Relaxed structures from a DFT study of these cases:
- octylphosphonic acid adsorbed on bare Mo(110)
- the reaction OctPO3H2 → C8H18O3P* + H* (by O-H scission; OctPO3H2 = octylphosphonic acid) on bare Mo(110)
- the reaction OctPO3H2 → C8H18O3P* + H* (by C-H scission; OctPO3H2 = octylphosphonic acid) on bare Mo(110)

They can include metastable forms and reference structures, such as a clean host or a free molecule. Learned potentials proposed many of the starting structures, and made any amorphous part.

A slab (C8H19Mo88O3P), relaxed in r2SCAN+rVV10 with the first 44 atoms held:
119
Lattice="12.9631 0 0 -6.1003 11.8623 0 0 0 30" pbc="T T F"
Mo 6.482 0 6
Mo 9.15 0.539 6
Mo 11.819 1.078 6
Mo 1.525 1.618 6
Mo 4.194 2.157 6
Mo 6.863 2.696 6
Mo 9.532 3.235 6
Mo -0.762 3.774 6
Mo 1.906 4.314 6
Mo 4.575 4.853 6
Mo 7.244 5.392 6
Mo -3.05 5.931 6
Mo -0.381 6.47 6
Mo 2.288 7.01 6
Mo 4.956 7.549 6
Mo 7.625 8.088 6
Mo -2.669 8.627 6
Mo 0 9.166 6
Mo 2.669 9.706 6
Mo 5.338 10.245 6
Mo -4.956 10.784 6
Mo -2.288 11.323 6
Mo 0 0 8.223
Mo 2.669 0.539 8.223
Mo 5.338 1.078 8.223
Mo 8.007 1.618 8.223
Mo 10.676 2.157 8.223
Mo 0.381 2.696 8.223
Mo 3.05 3.235 8.223
Mo 5.719 3.774 8.223
Mo 8.388 4.314 8.223
Mo -1.906 4.853 8.223
Mo 0.763 5.392 8.223
Mo 3.431 5.931 8.223
Mo 6.1 6.47 8.223
Mo 8.769 7.01 8.223
Mo -1.525 7.549 8.223
Mo 1.144 8.088 8.223
Mo 3.813 8.627 8.223
Mo 6.482 9.166 8.223
Mo -3.813 9.706 8.223
Mo -1.144 10.245 8.223
Mo 1.525 10.784 8.223
Mo 4.194 11.323 8.223
Mo 1.523 1.611 10.448
Mo 9.532 3.236 10.45
Mo -3.048 5.933 10.448
Mo 7.63 8.091 10.437
Mo 5.339 10.25 10.446
Mo 6.483 0 10.459
Mo 9.149 0.546 10.453
Mo 11.819 1.077 10.451
Mo 4.196 2.15 10.451
Mo 6.862 2.695 10.457
Mo -0.765 3.774 10.453
Mo 1.905 4.312 10.452
Mo 4.569 4.853 10.465
Mo 7.245 5.393 10.456
Mo -0.382 6.469 10.454
Mo 2.275 7.008 10.456
Mo 4.949 7.547 10.457
Mo -2.669 8.625 10.452
Mo 0.003 9.164 10.458
Mo 2.665 9.706 10.456
Mo -4.956 10.784 10.453
Mo -2.284 11.314 10.456
Mo 2.669 0.531 12.593
Mo 5.323 1.093 12.586
Mo 8.016 1.635 12.589
Mo 10.67 2.151 12.591
Mo 0.373 2.684 12.592
Mo 3.005 3.181 12.578
Mo 5.689 3.749 12.598
Mo 8.411 4.32 12.578
Mo -1.904 4.855 12.594
Mo 0.782 5.379 12.587
Mo 3.412 5.886 12.613
Mo 6.149 6.526 12.6
Mo 8.751 7 12.603
Mo -1.526 7.543 12.576
Mo 1.146 8.078 12.608
Mo 3.822 8.646 12.559
Mo 6.471 9.148 12.599
Mo -3.823 9.692 12.584
Mo -1.149 10.242 12.589
Mo 1.531 10.79 12.577
Mo 4.21 11.335 12.592
Mo 6.861 11.856 12.589
O 5.064 5.527 14.264
H 5.266 8.04 15.029
H 0.525 8.354 15.095
H 7.484 5.81 15.181
H 1.936 10.452 15.17
H -0.531 10.684 15.402
H 4.629 1.151 15.541
H 7.094 0.826 15.555
H 6.138 3.12 15.748
H 3.698 3.543 15.659
P 5.407 6 15.694
H 2.153 8.05 15.747
O 5.072 7.515 15.862
C 1.212 8.574 15.932
O 6.913 5.703 15.989
C 1.418 10.071 16.072
C 0.132 10.858 16.267
C 6.484 0.489 16.408
C 5.214 1.325 16.459
C 5.501 2.814 16.59
C 4.228 3.65 16.614
H 0.745 8.142 16.822
C 4.438 5.142 16.91
H 3.481 5.67 16.943
H 2.109 10.279 16.897
H -0.412 10.481 17.142
H 7.088 0.676 17.305
H 4.578 0.992 17.288
H 3.55 3.263 17.381
H 6.088 3.002 17.497
H 4.93 5.295 17.876
